Relaxed structures: Pm-3m KZnF3(110) on I-42d CuInSe2(110)

2 cells of KZnF3(110) on 1 of CuInSe2(110), with [1-11] along [1-11]; the film is strained by +1.8% and +1.4% in the plane and −1.3% along its normal. The learned potential PET-MAD placed the film on the substrate, for up to three pairs of terminations. DFT then relaxed up to 6 Å on each side of the interface, with the rest of the substrate held and the rest of the film rigid, and the same atoms of each slab alone.

The interface (11 Cu, 42 F, 11 In, 14 K, 22 Se and 14 Zn atoms), relaxed in r2SCAN+rVV10:
114
Lattice="7.1032 0 0 -2.3901 6.689 0 0 0 56" pbc="T T F"
Se 2.552 0.927 7.459
Se 4.715 4.078 7.626
Cu 2.667 3.074 8.347
In -1.908 6.515 8.33
Cu 3.309 0.126 9.568
Se 1.193 4.343 9.671
In 5.916 3.265 9.773
Se 5.732 0.689 9.903
Se 2.285 0.762 11.672
In 2.359 3.377 11.795
Cu 4.705 6.684 11.779
Se 4.801 4.273 11.929
Se 5.988 0.937 13.72
In 3.552 0 13.843
Cu -1.195 3.345 13.843
Se 1.099 4.08 13.967
Se 4.65 4.08 15.765
In 0 0 15.889
Cu 2.357 3.345 15.889
Se 2.436 0.937 16.012
Se 1.241 4.282 17.811
Cu 3.552 0 17.935
In -1.195 3.345 17.935
Se 5.845 0.735 18.058
Se 2.294 0.735 19.857
Cu 0 0 19.98
In 2.357 3.345 19.98
Se 4.793 4.282 20.104
Se 5.988 0.937 21.902
In 3.552 0 22.026
Cu -1.195 3.345 22.026
Se 1.099 4.08 22.15
Se 4.658 4.073 23.943
Cu 2.376 3.346 24.047
In -2.388 6.681 24.072
Se 2.432 0.955 24.197
Se 1.224 4.357 25.901
In -1.13 3.304 26.074
Cu 3.488 0.047 26.163
Se 5.844 0.717 26.256
Cu -1.879 6.562 27.577
In 2.288 3.441 28.066
Se 2.527 0.844 28.249
Se 4.83 4.287 28.19
F 0.47 2.94 29.229
F 2.202 5.303 29.243
Zn 1.355 1.587 30.441
K 5.012 1.586 30.44
Zn 3.696 4.978 30.517
F 2.789 3.128 30.6
K 0.069 5.037 30.627
F -2.334 6.688 30.572
F 4.966 4.163 31.848
F 2.512 0.716 31.868
F 0.21 2.444 31.91
F 2.523 5.769 31.942
F 4.895 1.631 33.27
Zn -1.009 3.284 33.297
K 2.535 3.272 33.307
F 0.157 4.958 33.345
K -2.218 6.645 33.327
Zn 1.333 6.637 33.307
F 2.543 0.78 34.704
F 0.169 2.452 34.704
F 4.899 4.124 34.704
F 2.526 5.796 34.704
Zn 1.356 1.616 36.112
K 4.908 1.616 36.112
F 2.534 3.288 36.112
K 0.161 4.96 36.112
Zn 3.713 4.96 36.112
F -2.212 6.633 36.112
F 2.543 0.78 37.52
F 0.169 2.452 37.52
F 4.899 4.124 37.52
F 2.526 5.796 37.52
F 4.908 1.616 38.929
Zn -1.017 3.288 38.929
K 2.534 3.288 38.929
F 0.161 4.96 38.929
K -2.212 6.633 38.929
Zn 1.339 6.633 38.929
F 2.543 0.78 40.337
F 0.169 2.452 40.337
F 4.899 4.124 40.337
F 2.526 5.796 40.337
Zn 1.356 1.616 41.745
K 4.908 1.616 41.745
F 2.534 3.288 41.745
K 0.161 4.96 41.745
Zn 3.713 4.96 41.745
F -2.212 6.633 41.745
F 2.543 0.78 43.153
F 0.169 2.452 43.153
F 4.899 4.124 43.153
F 2.526 5.796 43.153
K 2.572 3.265 44.548
K -2.175 6.61 44.548
F 4.883 1.633 44.567
Zn -1.015 3.285 44.567
F 0.137 4.978 44.567
Zn 1.341 6.63 44.567
F 0.274 2.378 45.797
F 2.631 5.722 45.797
F 2.663 0.696 46.15
F 5.02 4.04 46.15
Zn 1.339 1.629 47.31
F 2.756 3.136 47.346
Zn 3.696 4.973 47.31
F -1.991 6.48 47.346
K 5.075 1.499 47.46
K 0.328 4.844 47.46
F 0.181 2.444 48.529
F 2.537 5.789 48.529

The strained slab of Pm-3m KZnF3(110) alone (42 F, 14 K and 14 Zn atoms), relaxed in r2SCAN+rVV10:
70
Lattice="7.1032 0 0 -2.3901 6.689 0 0 0 33.6" pbc="T T F"
F 0.182 2.453 7.2
F 2.536 5.795 7.2
K 5.078 1.504 8.252
K 0.327 4.851 8.255
Zn 1.333 1.639 8.428
F 2.74 3.15 8.4
Zn 3.689 4.982 8.427
F -2.008 6.496 8.397
F 2.664 0.699 9.563
F 5.022 4.045 9.564
F 0.267 2.388 9.938
F 2.626 5.735 9.938
F 4.867 1.652 11.165
Zn -1.029 3.301 11.158
K 2.553 3.283 11.194
F 0.122 4.994 11.164
K -2.191 6.624 11.188
Zn 1.328 6.647 11.158
F 2.529 0.796 12.575
F 0.156 2.468 12.575
F 4.886 4.14 12.575
F 2.512 5.813 12.575
Zn 1.343 1.632 13.983
K 4.894 1.632 13.983
F 2.521 3.304 13.983
K 0.147 4.976 13.983
Zn 3.699 4.976 13.983
F -2.226 6.649 13.983
F 2.529 0.796 15.391
F 0.156 2.468 15.391
F 4.886 4.14 15.391
F 2.512 5.813 15.391
F 4.894 1.632 16.799
Zn -1.031 3.304 16.799
K 2.521 3.304 16.799
F 0.147 4.976 16.799
K -2.226 6.649 16.799
Zn 1.326 6.649 16.799
F 2.529 0.796 18.208
F 0.156 2.468 18.208
F 4.886 4.14 18.208
F 2.512 5.813 18.208
Zn 1.343 1.632 19.616
K 4.894 1.632 19.616
F 2.521 3.304 19.616
K 0.147 4.976 19.616
Zn 3.699 4.976 19.616
F -2.226 6.649 19.616
F 2.529 0.796 21.024
F 0.156 2.468 21.024
F 4.886 4.14 21.024
F 2.512 5.813 21.024
F 4.87 1.65 22.438
Zn -1.029 3.302 22.438
K 2.558 3.281 22.419
F 0.123 4.994 22.438
K -2.188 6.626 22.419
Zn 1.328 6.646 22.438
F 0.26 2.394 23.668
F 2.617 5.739 23.668
F 2.649 0.712 24.021
F 5.006 4.057 24.021
Zn 1.326 1.645 25.181
F 2.742 3.152 25.216
Zn 3.682 4.99 25.181
F -2.004 6.497 25.216
K 5.061 1.516 25.331
K 0.314 4.86 25.331
F 0.167 2.46 26.4
F 2.524 5.805 26.4
